Relaxed structures from a DFT study of these cases:
- the reaction O-H* + MoCl5 → O-MoCl4* + HCl at a full inhibitor layer of acetic acid (bound by AcOH + OH* → C2H3O2* + H2O; 5.4 per nm²), less one molecule per cell, on amorphous Al2O3 with 7.2 OH per nm²
- MoCl5 adsorbed on a full inhibitor layer of acetic acid (bound by AcOH + OH* → C2H3O2* + H2O; 5.4 per nm²), less one molecule per cell, on amorphous Al2O3 with 7.2 OH per nm²
- the reaction MoCl5 → MoCl4* + Cl* at a full inhibitor layer of acetic acid (bound by AcOH + OH* → C2H3O2* + H2O; 5.4 per nm²) on amorphous Al2O3 with 7.2 OH per nm²
- the reaction MoCl5 → MoCl4* + Cl* at a full inhibitor layer of acetic acid (bound by AcOH + OH* → C2H3O2* + H2O; 5.4 per nm²), less one molecule per cell, on amorphous Al2O3 with 7.2 OH per nm²
- the reaction [C2H3O2]* + MoCl5 → Cl* + [C2H3O2]MoCl4* at a full inhibitor layer of acetic acid (bound by AcOH + OH* → C2H3O2* + H2O; 5.4 per nm²) on amorphous Al2O3 with 7.2 OH per nm²
- MoCl5 adsorbed on a full inhibitor layer of acetic acid (bound by AcOH + OH* → C2H3O2* + H2O; 5.4 per nm²) on amorphous Al2O3 with 7.2 OH per nm²
- the reaction O-H* + MoCl5 → O-MoCl4* + HCl at a full inhibitor layer of acetic acid (bound by AcOH + OH* → C2H3O2* + H2O; 5.4 per nm²) on amorphous Al2O3 with 7.2 OH per nm²

They can include metastable forms and reference structures, such as a clean host or a free molecule. Learned potentials proposed many of the starting structures, and made any amorphous part.

A slab (Al36C12Cl5H26MoO67, net moment 1 μB), relaxed in r2SCAN+rVV10 with the first 52 atoms held:
147
Lattice="10.3634 0 0 -0.0736 10.699 0 0 0 30" pbc="T T F"
H 0.559 4.656 6
H 9.607 0.713 6.199
H 5.632 10.403 6.731
O 0.467 5.129 6.829
O 9.748 10.666 6.761
H 9.216 6.821 7.071
O 5.081 10.394 7.52
H 5.85 3.325 7.611
H 1.074 0.032 7.696
O 8.667 6.339 7.703
O 9.895 2.857 7.856
O 7.309 9.059 7.923
O 7.394 1.112 8.008
O 5.21 2.731 8.013
O 2.407 3.369 8.13
Al 9.449 4.684 8.081
Al 1.776 5.05 8.104
O 2.843 6.349 8.106
Al 8.641 10.293 8.097
O 1.708 0.529 8.281
Al 1.059 2.227 8.485
Al 5.694 1.061 8.626
O 7.882 4.029 8.639
O 9.609 8.793 8.656
Al 8.473 2.212 8.85
Al 5.698 9.097 8.78
Al 8.071 7.672 8.858
O 3.776 9.044 9.201
Al 3.864 3.176 9.336
O 0.419 4.942 9.326
O 9.387 0.712 9.424
Al 3.141 7.388 9.432
O 4.031 1.361 9.509
O 6.329 7.542 9.528
Al 2.936 10.63 9.5
O 5.972 10.427 9.972
Al 6.879 4.149 10.114
O 0.801 2.328 10.245
O 5.134 4.168 10.174
Al 10.305 8.272 10.16
O 1.593 7.613 10.329
O 9.011 7.104 10.36
O 7.605 2.534 10.503
O 2.728 4.054 10.619
Al 0.226 0.58 10.739
O 4.096 6.629 10.674
Al 0.954 4.024 10.781
O 1.936 10.629 10.955
O 7.274 5.504 11.122
Al 5.875 6.843 11.183
O 9.971 9.604 11.252
Al 4.009 4.947 11.604
Al 5.896 10.141 11.622
Al 8.891 5.905 11.669
O 10.042 4.527 11.911
Al 8.07 1.895 12.084
Al 2.003 7.328 12.118
O 6.403 8.488 12.115
O 9.74 1.291 12.231
O 6.908 0.636 12.518
O 2.438 5.673 12.558
O 5.287 5.936 12.626
O 4.457 10.615 12.565
Al 2.576 10.471 12.686
O 0.343 7.51 12.76
O 4.417 3.649 12.905
Al 10.072 9.154 12.931
O 2.896 8.611 13.037
O 7.706 3.249 13.151
O 2.351 1.483 13.326
O 8.596 5.943 13.409
O 0.886 10.261 13.558
Al 0.443 1.28 13.71
Al 6.062 3.559 13.707
Al 9.487 4.327 13.784
Al 6.942 8.583 13.844
Al 5.647 0.471 13.912
O 8.717 8.593 13.931
Al 3.563 2.518 14.067
O 0.149 2.921 14.259
Al 2.13 5.395 14.286
Al 5.093 6.164 14.336
Al 9.693 6.971 14.432
O 5.334 2.077 14.462
O 0.433 5.536 14.602
O 5.484 7.869 14.582
Al 3.67 8.346 14.666
O 6.77 10.136 14.732
O 3.421 6.502 14.836
O 2.728 3.839 14.962
O 6.11 4.865 14.953
O 4.132 10.263 15.068
O 9.484 0.901 15.216
O 8.693 4.032 15.486
O 0.452 8.054 15.47
H 2.185 3.534 15.713
O 8.414 6.722 15.837
Al 8.072 10.642 15.803
O 3.349 1.425 15.919
Al 9.674 2.608 15.873
Al 7.518 5.185 16.023
O 2.508 8.595 16.047
C 3.863 0.321 16.11
C 1.344 8.173 16.339
H 8.263 7.523 16.373
H 1.095 0.152 16.751
O 7.143 1.05 16.827
O 0.86 2.739 16.86
O 8.327 9.254 16.927
O 5.804 6.632 17.225
O 8.767 2.379 17.518
C 4.186 10.556 17.466
H 5.28 10.555 17.469
C 7.646 1.85 17.699
O 7.064 4.891 17.723
H 3.856 9.538 17.654
C 1.019 0.524 17.77
C 1.212 1.993 17.833
H 0.547 6.899 17.826
C 1.055 7.863 17.764
Cl 2.928 4.955 18.031
H 0.001 0.343 18.134
C 6.197 5.814 18.064
H 3.907 0.547 18.228
H 0.377 8.615 18.166
C 8.367 9.351 18.254
H 1.703 0.02 18.445
H 1.964 7.839 18.359
H 8.466 7.193 18.48
H 5.876 2.552 18.605
O 8.555 10.406 18.832
C 6.844 2.151 18.911
O 1.701 2.443 18.897
C 8.144 8.085 19.015
Cl 10.144 4.856 19.083
H 7.07 8.01 19.192
H 6.666 1.221 19.452
H 7.359 2.868 19.542
C 5.79 5.81 19.496
H 5.3 4.864 19.727
H 5.108 6.627 19.717
Mo 1.847 4.214 19.966
H 8.644 8.146 19.979
H 6.68 5.862 20.126
Cl 3.789 3.26 20.831
Cl 2.193 6.215 20.976
Cl 0.673 3.142 21.611

A slab (Al36C12Cl5H26MoO67, net moment 1 μB), relaxed in r2SCAN+rVV10 with the first 52 atoms held:
147
Lattice="10.3634 0 0 -0.0736 10.699 0 0 0 30" pbc="T T F"
H 0.559 4.656 6
H 9.607 0.713 6.199
H 5.632 10.403 6.731
O 0.467 5.129 6.829
O 9.748 10.666 6.761
H 9.216 6.821 7.071
O 5.081 10.394 7.52
H 5.85 3.325 7.611
H 1.074 0.032 7.696
O 8.667 6.339 7.703
O 9.895 2.857 7.856
O 7.309 9.059 7.923
O 7.394 1.112 8.008
O 5.21 2.731 8.013
O 2.407 3.369 8.13
Al 9.449 4.684 8.081
Al 1.776 5.05 8.104
O 2.843 6.349 8.106
Al 8.641 10.293 8.097
O 1.708 0.529 8.281
Al 1.059 2.227 8.485
Al 5.694 1.061 8.626
O 7.882 4.029 8.639
O 9.609 8.793 8.656
Al 8.473 2.212 8.85
Al 5.698 9.097 8.78
Al 8.071 7.672 8.858
O 3.776 9.044 9.201
Al 3.864 3.176 9.336
O 0.419 4.942 9.326
O 9.387 0.712 9.424
Al 3.141 7.388 9.432
O 4.031 1.361 9.509
O 6.329 7.542 9.528
Al 2.936 10.63 9.5
O 5.972 10.427 9.972
Al 6.879 4.149 10.114
O 0.801 2.328 10.245
O 5.134 4.168 10.174
Al 10.305 8.272 10.16
O 1.593 7.613 10.329
O 9.011 7.104 10.36
O 7.605 2.534 10.503
O 2.728 4.054 10.619
Al 0.226 0.58 10.739
O 4.096 6.629 10.674
Al 0.954 4.024 10.781
O 1.936 10.629 10.955
O 7.274 5.504 11.122
Al 5.875 6.843 11.183
O 9.971 9.604 11.252
Al 4.009 4.947 11.604
Al 5.895 10.15 11.625
Al 8.89 5.903 11.668
O 10.042 4.527 11.91
Al 8.075 1.895 12.084
Al 2.01 7.336 12.114
O 6.406 8.497 12.117
O 9.741 1.283 12.236
O 6.908 0.645 12.517
O 2.439 5.68 12.552
O 5.285 5.941 12.628
O 4.46 10.628 12.57
Al 2.581 10.479 12.68
O 0.358 7.516 12.78
O 4.417 3.647 12.902
Al 10.074 9.156 12.932
O 2.91 8.618 13.022
O 7.715 3.256 13.148
O 2.344 1.492 13.301
O 8.602 5.943 13.41
O 0.895 10.253 13.562
Al 0.451 1.272 13.716
Al 6.062 3.56 13.697
Al 9.478 4.318 13.781
Al 6.946 8.603 13.848
Al 5.652 0.481 13.925
O 8.722 8.588 13.933
Al 3.56 2.515 14.073
O 0.149 2.916 14.253
Al 2.129 5.406 14.275
Al 5.096 6.174 14.339
Al 9.695 6.972 14.437
O 5.346 2.089 14.468
O 0.433 5.535 14.614
O 5.486 7.883 14.582
Al 3.67 8.355 14.655
O 6.793 10.16 14.734
O 3.42 6.51 14.838
O 6.108 4.864 14.941
O 2.713 3.85 14.956
O 4.151 10.279 15.077
O 9.524 0.897 15.249
O 8.69 4.027 15.489
H 2.081 3.492 15.613
O 0.408 8.025 15.559
O 3.298 1.45 15.83
O 8.402 6.706 15.849
Al 8.101 10.636 15.823
Al 9.697 2.612 15.88
Al 7.507 5.173 16.014
O 2.484 8.651 15.992
C 3.776 0.341 16.074
H 8.236 7.524 16.363
C 1.313 8.329 16.362
O 0.872 2.919 16.832
O 7.221 1.032 16.902
O 8.267 9.191 16.883
O 5.629 6.53 17.169
H 0.007 5.202 17.331
O 8.83 2.417 17.538
C 3.915 10.606 17.479
H 4.176 9.556 17.561
O 7.009 4.89 17.71
C 7.743 1.835 17.761
C 1.047 8.39 17.829
H 4.82 0.514 17.85
C 0.979 3.429 18.009
C 6.02 5.704 17.999
H 3.122 0.159 18.091
H 0.216 7.743 18.099
H 0.781 9.417 18.096
C 0.494 4.823 18.228
C 8.444 9.347 18.197
H 1.943 8.125 18.39
H 1.356 5.445 18.482
H 8.313 7.233 18.608
O 8.911 10.363 18.667
H 5.989 2.417 18.752
O 1.541 2.774 18.909
C 6.992 2.079 19.012
H 6.9 8.177 19.042
C 7.993 8.186 19.033
H 10.187 4.849 19.089
H 4.862 4.62 19.411
C 5.426 5.555 19.36
H 6.893 1.137 19.552
H 7.491 2.816 19.631
H 4.755 6.38 19.583
H 8.364 8.293 20.049
H 6.213 5.482 20.111
Cl 4 2.151 20.546
Cl 1.288 0.325 20.581
Mo 1.742 2.538 20.997
Cl 9.857 3.11 21.125
Cl 2.269 4.808 21.051
Cl 1.927 2.239 23.213

A slab (Al36C12Cl5H26MoO67, net moment 1 μB), relaxed in r2SCAN+rVV10 with the first 52 atoms held:
147
Lattice="10.3634 0 0 -0.0736 10.699 0 0 0 30" pbc="T T F"
H 0.559 4.656 6
H 9.607 0.713 6.199
H 5.632 10.403 6.731
O 0.467 5.129 6.829
O 9.748 10.666 6.761
H 9.216 6.821 7.071
O 5.081 10.394 7.52
H 5.85 3.325 7.611
H 1.074 0.032 7.696
O 8.667 6.339 7.703
O 9.895 2.857 7.856
O 7.309 9.059 7.923
O 7.394 1.112 8.008
O 5.21 2.731 8.013
O 2.407 3.369 8.13
Al 9.449 4.684 8.081
Al 1.776 5.05 8.104
O 2.843 6.349 8.106
Al 8.641 10.293 8.097
O 1.708 0.529 8.281
Al 1.059 2.227 8.485
Al 5.694 1.061 8.626
O 7.882 4.029 8.639
O 9.609 8.793 8.656
Al 8.473 2.212 8.85
Al 5.698 9.097 8.78
Al 8.071 7.672 8.858
O 3.776 9.044 9.201
Al 3.864 3.176 9.336
O 0.419 4.942 9.326
O 9.387 0.712 9.424
Al 3.141 7.388 9.432
O 4.031 1.361 9.509
O 6.329 7.542 9.528
Al 2.936 10.63 9.5
O 5.972 10.427 9.972
Al 6.879 4.149 10.114
O 0.801 2.328 10.245
O 5.134 4.168 10.174
Al 10.305 8.272 10.16
O 1.593 7.613 10.329
O 9.011 7.104 10.36
O 7.605 2.534 10.503
O 2.728 4.054 10.619
Al 0.226 0.58 10.739
O 4.096 6.629 10.674
Al 0.954 4.024 10.781
O 1.936 10.629 10.955
O 7.274 5.504 11.122
Al 5.875 6.843 11.183
O 9.971 9.604 11.252
Al 4.009 4.947 11.604
Al 5.891 10.143 11.621
Al 8.893 5.906 11.67
O 10.039 4.522 11.909
Al 8.071 1.89 12.082
Al 1.999 7.325 12.115
O 6.395 8.494 12.124
O 9.739 1.29 12.236
O 6.905 0.635 12.518
O 2.441 5.67 12.556
O 5.285 5.939 12.626
O 4.454 10.623 12.556
O 0.333 7.496 12.745
Al 2.574 10.47 12.69
O 4.42 3.648 12.905
Al 10.069 9.141 12.931
O 2.894 8.605 13.035
O 7.706 3.244 13.149
O 2.355 1.476 13.35
O 8.588 5.929 13.41
O 0.882 10.257 13.543
Al 0.439 1.269 13.727
Al 6.064 3.556 13.71
Al 9.471 4.312 13.782
Al 5.645 0.475 13.911
Al 6.937 8.607 13.854
O 8.708 8.576 13.928
Al 3.566 2.524 14.066
O 0.155 2.922 14.255
Al 2.13 5.384 14.278
Al 5.096 6.167 14.333
Al 9.678 6.952 14.434
O 5.328 2.077 14.474
O 0.435 5.529 14.601
O 5.488 7.872 14.598
Al 3.666 8.352 14.665
O 3.42 6.497 14.841
O 6.785 10.168 14.751
O 2.73 3.834 14.978
O 6.101 4.86 14.952
O 4.124 10.253 15.026
O 9.522 0.909 15.251
O 0.462 8.07 15.413
O 8.674 4.013 15.485
H 2.109 3.501 15.662
Al 8.11 10.636 15.83
Al 9.71 2.631 15.888
O 8.447 6.675 15.871
O 3.369 1.374 15.982
Al 7.5 5.165 16.044
O 2.497 8.607 16.046
C 3.88 0.265 16.111
C 1.367 8.061 16.276
H 8.235 7.5 16.353
O 0.891 2.976 16.821
O 8.293 9.161 16.848
O 7.263 0.989 16.988
O 5.904 6.528 17.19
H 4.88 9.566 17.328
C 4.199 10.407 17.441
H 1.455 0.676 17.575
O 8.88 2.393 17.564
H 0.299 6.771 17.607
C 1.165 7.43 17.607
O 7.043 4.737 17.739
C 7.814 1.79 17.828
H 2.061 6.879 17.89
H 4.742 0.504 18.017
C 6.172 5.661 18.039
H 3.313 10.073 17.978
C 1.142 2.715 18.06
C 8.675 9.297 18.115
H 1.026 8.211 18.361
C 1.431 1.317 18.45
O 9.247 10.299 18.501
H 8.556 7.196 18.575
O 1.156 3.656 18.885
H 2.37 1.288 19.004
H 6.107 2.271 18.979
C 8.308 8.161 19.018
H 0.653 0.976 19.133
C 7.149 1.992 19.141
H 7.224 8.176 19.163
H 4.851 4.778 19.441
C 5.558 5.611 19.394
H 5.017 6.527 19.611
H 7.166 1.044 19.684
H 7.659 2.758 19.716
H 8.808 8.267 19.976
H 6.326 5.42 20.145
Cl 9.438 5.067 20.394
Cl 2.177 6.038 20.513
Cl 3.094 2.903 21.008
Mo 1.065 4.041 20.967
Cl 10.228 2.068 21.255
Cl 1.073 4.439 23.173

A slab (Al36C12H26O67), relaxed in r2SCAN+rVV10 with the first 52 atoms held:
141
Lattice="10.3634 0 0 -0.0736 10.699 0 0 0 27.5" pbc="T T F"
H 0.559 4.656 6
H 9.607 0.713 6.199
H 5.632 10.403 6.731
O 0.467 5.129 6.829
O 9.748 10.666 6.761
H 9.216 6.821 7.071
O 5.081 10.394 7.52
H 5.85 3.325 7.611
H 1.074 0.032 7.696
O 8.667 6.339 7.703
O 9.895 2.857 7.856
O 7.309 9.059 7.923
O 7.394 1.112 8.008
O 5.21 2.731 8.013
O 2.407 3.369 8.13
Al 9.449 4.684 8.081
Al 1.776 5.05 8.104
O 2.843 6.349 8.106
Al 8.641 10.293 8.097
O 1.708 0.529 8.281
Al 1.059 2.227 8.485
Al 5.694 1.061 8.626
O 7.882 4.029 8.639
O 9.609 8.793 8.656
Al 8.473 2.212 8.85
Al 5.698 9.097 8.78
Al 8.071 7.672 8.858
O 3.776 9.044 9.201
Al 3.864 3.176 9.336
O 0.419 4.942 9.326
O 9.387 0.712 9.424
Al 3.141 7.388 9.432
O 4.031 1.361 9.509
O 6.329 7.542 9.528
Al 2.936 10.63 9.5
O 5.972 10.427 9.972
Al 6.879 4.149 10.114
O 0.801 2.328 10.245
O 5.134 4.168 10.174
Al 10.305 8.272 10.16
O 1.593 7.613 10.329
O 9.011 7.104 10.36
O 7.605 2.534 10.503
O 2.728 4.054 10.619
Al 0.226 0.58 10.739
O 4.096 6.629 10.674
Al 0.954 4.024 10.781
O 1.936 10.629 10.955
O 7.274 5.504 11.122
Al 5.875 6.843 11.183
O 9.971 9.604 11.252
Al 4.009 4.947 11.604
Al 5.891 10.151 11.624
Al 8.891 5.905 11.669
O 10.038 4.526 11.906
Al 8.072 1.896 12.085
Al 2.003 7.33 12.116
O 6.403 8.5 12.12
O 9.737 1.285 12.235
O 6.904 0.643 12.525
O 2.442 5.676 12.55
O 5.285 5.942 12.627
O 4.458 10.621 12.575
Al 2.575 10.474 12.685
O 0.339 7.504 12.756
O 4.428 3.64 12.894
Al 10.074 9.149 12.931
O 2.896 8.611 13.041
O 7.708 3.248 13.156
O 2.355 1.483 13.32
O 8.591 5.931 13.413
O 0.888 10.26 13.543
Al 0.451 1.276 13.718
Al 6.06 3.555 13.706
Al 9.482 4.312 13.78
Al 6.941 8.616 13.849
Al 5.648 0.481 13.927
O 8.714 8.586 13.935
Al 3.555 2.529 14.067
O 0.16 2.925 14.233
Al 2.136 5.385 14.272
Al 5.099 6.175 14.335
Al 9.686 6.957 14.428
O 5.327 2.083 14.487
O 0.438 5.537 14.598
O 5.492 7.883 14.589
Al 3.671 8.356 14.672
O 3.423 6.508 14.833
O 6.801 10.175 14.757
O 2.728 3.846 14.95
O 6.114 4.869 14.945
O 4.14 10.252 15.07
O 9.559 0.919 15.263
O 0.454 8.068 15.439
O 8.707 4.008 15.504
H 2.095 3.54 15.663
Al 8.148 10.638 15.81
O 3.293 1.393 15.906
Al 9.782 2.641 15.907
O 8.433 6.682 15.869
Al 7.521 5.154 16.017
C 3.791 0.288 16.098
O 2.496 8.592 16.058
H 8.225 7.51 16.345
C 1.386 8 16.27
O 0.976 3.031 16.737
O 8.352 9.181 16.85
O 7.307 0.974 16.993
O 5.725 6.583 17.173
C 1.241 7.231 17.54
H 4.359 9.474 17.495
C 3.995 10.497 17.48
O 8.899 2.415 17.572
H 2.078 6.535 17.634
H 0.303 6.682 17.556
O 6.955 4.824 17.696
C 7.838 1.802 17.815
H 4.836 0.464 17.884
C 1.587 3.052 17.911
C 5.986 5.668 17.959
C 8.726 9.277 18.117
H 3.102 10.601 18.095
O 2.441 3.885 18.155
H 0.869 1.074 18.425
H 1.291 7.925 18.384
H 8.585 7.166 18.526
O 9.33 10.241 18.552
C 1.19 1.997 18.905
H 6.111 2.356 18.898
H 4.4 4.745 18.992
H 7.209 8.12 19.036
C 8.301 8.118 18.975
C 7.129 2.021 19.107
C 5.218 5.438 19.219
H 0.334 2.362 19.476
H 7.073 1.069 19.639
H 2.014 1.825 19.596
H 4.774 6.37 19.564
H 7.642 2.765 19.708
H 5.847 4.996 19.991
H 8.731 8.209 19.969

A slab (Al36C12H26O67), relaxed in r2SCAN+rVV10 with the first 52 atoms held:
141
Lattice="10.3634 0 0 -0.0736 10.699 0 0 0 27.5" pbc="T T F"
H 0.559 4.656 6
H 9.607 0.713 6.199
H 5.632 10.403 6.731
O 0.467 5.129 6.829
O 9.748 10.666 6.761
H 9.216 6.821 7.071
O 5.081 10.394 7.52
H 5.85 3.325 7.611
H 1.074 0.032 7.696
O 8.667 6.339 7.703
O 9.895 2.857 7.856
O 7.309 9.059 7.923
O 7.394 1.112 8.008
O 5.21 2.731 8.013
O 2.407 3.369 8.13
Al 9.449 4.684 8.081
Al 1.776 5.05 8.104
O 2.843 6.349 8.106
Al 8.641 10.293 8.097
O 1.708 0.529 8.281
Al 1.059 2.227 8.485
Al 5.694 1.061 8.626
O 7.882 4.029 8.639
O 9.609 8.793 8.656
Al 8.473 2.212 8.85
Al 5.698 9.097 8.78
Al 8.071 7.672 8.858
O 3.776 9.044 9.201
Al 3.864 3.176 9.336
O 0.419 4.942 9.326
O 9.387 0.712 9.424
Al 3.141 7.388 9.432
O 4.031 1.361 9.509
O 6.329 7.542 9.528
Al 2.936 10.63 9.5
O 5.972 10.427 9.972
Al 6.879 4.149 10.114
O 0.801 2.328 10.245
O 5.134 4.168 10.174
Al 10.305 8.272 10.16
O 1.593 7.613 10.329
O 9.011 7.104 10.36
O 7.605 2.534 10.503
O 2.728 4.054 10.619
Al 0.226 0.58 10.739
O 4.096 6.629 10.674
Al 0.954 4.024 10.781
O 1.936 10.629 10.955
O 7.274 5.504 11.122
Al 5.875 6.843 11.183
O 9.971 9.604 11.252
Al 4.009 4.947 11.604
Al 5.893 10.155 11.624
Al 8.891 5.904 11.668
O 10.045 4.531 11.911
Al 8.078 1.902 12.086
Al 2.009 7.332 12.119
O 6.401 8.499 12.112
O 9.744 1.291 12.235
O 6.913 0.645 12.52
O 2.447 5.676 12.563
O 5.281 5.94 12.631
O 4.463 10.631 12.579
Al 2.578 10.49 12.682
O 0.346 7.51 12.762
O 4.447 3.614 12.855
Al 10.079 9.157 12.934
O 2.897 8.627 13.035
O 7.719 3.26 13.154
O 2.355 1.504 13.316
O 8.596 5.937 13.413
O 0.89 10.273 13.55
Al 0.458 1.292 13.717
Al 6.064 3.57 13.688
Al 9.483 4.317 13.785
Al 6.94 8.607 13.836
Al 5.661 0.493 13.922
O 8.715 8.588 13.931
Al 3.572 2.532 14.076
O 0.144 2.926 14.253
Al 2.141 5.393 14.289
Al 5.076 6.184 14.336
Al 9.693 6.964 14.424
O 5.359 2.097 14.483
O 0.441 5.539 14.614
O 5.485 7.889 14.578
Al 3.669 8.379 14.668
O 6.792 10.157 14.74
O 3.407 6.546 14.844
O 6.103 4.882 14.942
O 2.869 3.913 14.963
O 4.145 10.274 15.084
O 9.51 0.913 15.257
O 0.454 8.075 15.436
O 8.695 4.031 15.508
Al 8.119 10.615 15.809
O 3.324 1.451 15.863
Al 9.707 2.618 15.902
O 8.436 6.697 15.869
H 2.758 3.862 15.967
Al 7.51 5.178 16.006
C 3.777 0.331 16.084
O 2.49 8.634 16.051
H 8.24 7.527 16.349
C 1.366 8.09 16.288
O 0.831 2.868 16.86
O 8.361 9.176 16.865
O 7.202 0.894 16.982
O 5.697 6.633 17.161
O 8.724 2.412 17.534
O 2.488 4.159 17.516
H 4.283 9.548 17.541
C 3.881 10.555 17.488
C 1.17 7.482 17.638
C 1.36 3.675 17.704
O 6.938 4.882 17.694
H 0.243 6.916 17.671
C 7.685 1.772 17.78
C 5.965 5.722 17.947
H 2.02 6.832 17.857
H 4.645 0.557 17.962
H 2.927 10.619 18.013
C 8.697 9.309 18.142
H 1.148 8.279 18.387
H 8.489 7.203 18.569
O 9.282 10.284 18.571
H 9.973 4.427 18.667
H 5.94 2.389 18.799
C 0.579 4.009 18.946
H 4.334 4.85 18.939
C 6.938 2.021 19.048
C 8.244 8.169 19.013
H 7.154 8.209 19.083
C 5.184 5.489 19.202
H 0.365 3.087 19.49
H 6.83 1.079 19.588
H 1.131 4.704 19.575
H 4.784 6.431 19.573
H 7.453 2.758 19.656
H 5.783 4.99 19.962
H 8.683 8.254 20.004

A slab (Al36C12Cl5H26MoO67, net moment 1 μB), relaxed in r2SCAN+rVV10 with the first 52 atoms held:
147
Lattice="10.3634 0 0 -0.0736 10.699 0 0 0 30" pbc="T T F"
H 0.559 4.656 6
H 9.607 0.713 6.199
H 5.632 10.403 6.731
O 0.467 5.129 6.829
O 9.748 10.666 6.761
H 9.216 6.821 7.071
O 5.081 10.394 7.52
H 5.85 3.325 7.611
H 1.074 0.032 7.696
O 8.667 6.339 7.703
O 9.895 2.857 7.856
O 7.309 9.059 7.923
O 7.394 1.112 8.008
O 5.21 2.731 8.013
O 2.407 3.369 8.13
Al 9.449 4.684 8.081
Al 1.776 5.05 8.104
O 2.843 6.349 8.106
Al 8.641 10.293 8.097
O 1.708 0.529 8.281
Al 1.059 2.227 8.485
Al 5.694 1.061 8.626
O 7.882 4.029 8.639
O 9.609 8.793 8.656
Al 8.473 2.212 8.85
Al 5.698 9.097 8.78
Al 8.071 7.672 8.858
O 3.776 9.044 9.201
Al 3.864 3.176 9.336
O 0.419 4.942 9.326
O 9.387 0.712 9.424
Al 3.141 7.388 9.432
O 4.031 1.361 9.509
O 6.329 7.542 9.528
Al 2.936 10.63 9.5
O 5.972 10.427 9.972
Al 6.879 4.149 10.114
O 0.801 2.328 10.245
O 5.134 4.168 10.174
Al 10.305 8.272 10.16
O 1.593 7.613 10.329
O 9.011 7.104 10.36
O 7.605 2.534 10.503
O 2.728 4.054 10.619
Al 0.226 0.58 10.739
O 4.096 6.629 10.674
Al 0.954 4.024 10.781
O 1.936 10.629 10.955
O 7.274 5.504 11.122
Al 5.875 6.843 11.183
O 9.971 9.604 11.252
Al 4.009 4.947 11.604
Al 5.944 10.12 11.612
Al 8.87 5.89 11.674
O 10.026 4.52 11.921
Al 8.141 1.954 12.079
Al 2.004 7.322 12.088
O 6.383 8.472 12.107
O 9.807 1.359 12.195
O 7.086 0.586 12.444
O 2.38 5.65 12.503
O 4.636 0.012 12.574
O 5.348 5.839 12.713
Al 2.677 10.467 12.702
O 4.374 3.604 12.786
O 0.39 7.633 12.833
O 2.903 8.62 12.899
Al 9.997 9.273 12.969
O 7.742 3.341 13.106
O 2.415 1.542 13.17
O 8.581 5.977 13.441
Al 0.653 1.414 13.512
Al 6.035 3.758 13.498
O 0.844 10.357 13.619
Al 5.881 0.662 13.766
Al 9.422 4.329 13.849
Al 6.837 8.649 13.885
O 8.632 8.573 13.887
Al 3.653 2.501 14.028
Al 2.117 5.309 14.245
Al 9.803 6.994 14.244
O 5.471 2.203 14.337
O 0.049 2.801 14.361
O 0.415 5.487 14.506
O 5.352 7.918 14.506
Al 5.092 6.185 14.557
Al 3.482 8.259 14.592
O 3.348 6.46 14.717
O 6.513 10.164 14.787
O 2.723 3.768 14.913
O 3.572 10.085 14.875
O 6.042 4.755 14.972
O 8.651 1.025 15.353
O 3.505 1.426 15.64
O 8.675 4.106 15.566
O 1.99 8.322 15.719
Al 9.396 2.491 15.817
H 2.319 3.451 15.767
O 10.215 7.752 15.832
C 3.55 0.208 15.867
Al 7.561 10.63 16.209
Al 7.148 4.425 16.291
C 0.95 8.096 16.384
O 5.044 6.551 16.632
O 7.352 8.862 16.928
O 6.911 2.834 17.004
O 6.347 0.742 17.3
O 1.911 2.591 17.287
C 3.414 10.402 17.258
O 10.066 2.359 17.416
H 3.933 9.45 17.364
H 2.363 10.255 17.502
C 6.228 1.954 17.618
Cl 2.304 5.524 17.578
O 6.844 5.611 17.551
C 5.746 6.311 17.624
O 8.685 10.322 17.781
H 3.877 0.445 17.942
C 0.912 2.175 17.873
C 0.914 8.303 17.855
C 8.113 9.2 17.912
H 0.444 9.271 18.046
H 1.148 5.235 18.112
H 4.345 2.688 18.229
H 0.288 7.545 18.318
H 1.902 8.273 18.298
C 5.296 2.385 18.691
O 9.836 5.288 18.852
H 8.187 7.325 18.896
H 5.219 7.872 18.946
H 0.573 0.402 18.964
C 5.329 6.786 18.973
C 0.982 1.397 19.144
C 8.223 8.385 19.134
H 5.717 3.241 19.217
H 4.341 6.374 19.188
H 5.104 1.578 19.393
H 1.998 1.343 19.525
H 6.033 6.494 19.745
H 9.111 8.627 19.71
H 7.359 8.61 19.763
H 0.325 1.849 19.887
Mo 9.777 5.104 20.527
Cl 8.555 3.083 20.646
Cl 0.576 7.064 21.142
Cl 1.274 3.967 21.279
Cl 7.916 6.069 21.53
